Relaxed crystal structures

Mn2IBrCl2 (R3m), relaxed in r2SCAN+U+rVV10:
{"group": "R3m", "cell": {"a": 3.87, "c": 36.854}, "sites": [["Mn", "3a", 0, 0, 0], ["Mn", "3a", 0, 0, 0.4935], ["I", "3a", 0, 0, 0.2087], ["Br", "3a", 0, 0, 0.3745], ["Cl", "3a", 0, 0, 0.6312], ["Cl", "3a", 0, 0, 0.7916]]}

TlMnCl3 (Pm-3m), relaxed in HSE06+D3:
{"group": "Pm-3m", "cell": {"a": 5.045}, "sites": [["Tl", "1b", 0.5, 0.5, 0.5], ["Mn", "1a", 0, 0, 0], ["Cl", "3d", 0.5, 0, 0]]}

Mn2AsCl (P-3m1), relaxed in r2SCAN+U+rVV10:
{"group": "P-3m1", "cell": {"a": 4.033, "c": 12.044}, "sites": [["Mn", "2d", "2/3", "1/3", 0.0703], ["Mn", "2c", 0, 0, 0.2776], ["As", "2d", "1/3", "2/3", 0.1494], ["Cl", "2d", "2/3", "1/3", 0.3822]]}

Ca2Mn2AsCl5 (P-4m2), relaxed in r2SCAN+U+rVV10:
{"group": "P-4m2", "cell": {"a": 4.023, "c": 16.506}, "sites": [["As", "1a", 0, 0, 0], ["Mn", "2g", 0, 0.5, 0.0846], ["Cl", "2f", 0.5, 0.5, 0.1841], ["Ca", "2f", 0.5, 0.5, 0.3426], ["Cl", "2e", 0, 0, 0.3409], ["Cl", "1c", 0.5, 0.5, 0.5]]}

Ca2Mn2AsCl5 (P-3m1), relaxed in r2SCAN+U+rVV10:
{"group": "P-3m1", "cell": {"a": 4.05, "c": 35.243}, "sites": [["Mn", "2d", "2/3", "1/3", 0.0245], ["Mn", "2c", 0, 0, 0.096], ["As", "2d", "1/3", "2/3", 0.0512], ["Cl", "2d", "2/3", "1/3", 0.1313], ["Cl", "2d", "1/3", "2/3", 0.2136], ["Ca", "2c", 0, 0, 0.2537], ["Cl", "2d", "2/3", "1/3", 0.2939], ["Cl", "2d", "1/3", "2/3", 0.3777], ["Ca", "2c", 0, 0, 0.4179], ["Cl", "2d", "2/3", "1/3", 0.4581]]}

Mg2Mn2AsCl5 (P-3m1), relaxed in r2SCAN+U+rVV10:
{"group": "P-3m1", "cell": {"a": 3.784, "c": 35.478}, "sites": [["Mn", "2d", "2/3", "1/3", 0.0237], ["Mn", "2c", 0, 0, 0.1008], ["As", "2d", "1/3", "2/3", 0.0552], ["Cl", "2d", "2/3", "1/3", 0.139], ["Cl", "2d", "1/3", "2/3", 0.2237], ["Mg", "2c", 0, 0, 0.2606], ["Cl", "2d", "2/3", "1/3", 0.2975], ["Cl", "2d", "1/3", "2/3", 0.3833], ["Mg", "2c", 0, 0, 0.4202], ["Cl", "2d", "2/3", "1/3", 0.4571]]}

Ca2Mn2AsCl5 (R-3m), relaxed in r2SCAN+U+rVV10:
{"group": "R-3m", "cell": {"a": 4.068, "c": 103.854}, "sites": [["Mn", "6c", 0, 0, 0.3416], ["Mn", "6c", 0, 0, 0.032], ["As", "6c", 0, 0, 0.6839], ["Cl", "6c", 0, 0, 0.3773], ["Cl", "6c", 0, 0, 0.0712], ["Ca", "6c", 0, 0, 0.418], ["Cl", "6c", 0, 0, 0.7649], ["Cl", "6c", 0, 0, 0.4592], ["Ca", "6c", 0, 0, 0.806], ["Cl", "6c", 0, 0, 0.1528]]}

Ca2Mn2AsCl5 (P-3m1), relaxed in r2SCAN+U+rVV10:
{"group": "P-3m1", "cell": {"a": 4.143, "c": 35.412}, "sites": [["Mn", "2d", "2/3", "1/3", 0.0243], ["Mn", "2c", 0, 0, 0.0859], ["As", "2d", "1/3", "2/3", 0.05], ["Cl", "2c", 0, 0, 0.1468], ["Cl", "2d", "2/3", "1/3", 0.2275], ["Ca", "2c", 0, 0, 0.2661], ["Cl", "2d", "1/3", "2/3", 0.3045], ["Cl", "2c", 0, 0, 0.3837], ["Ca", "2d", "1/3", "2/3", 0.4221], ["Cl", "2d", "2/3", "1/3", 0.4604]]}
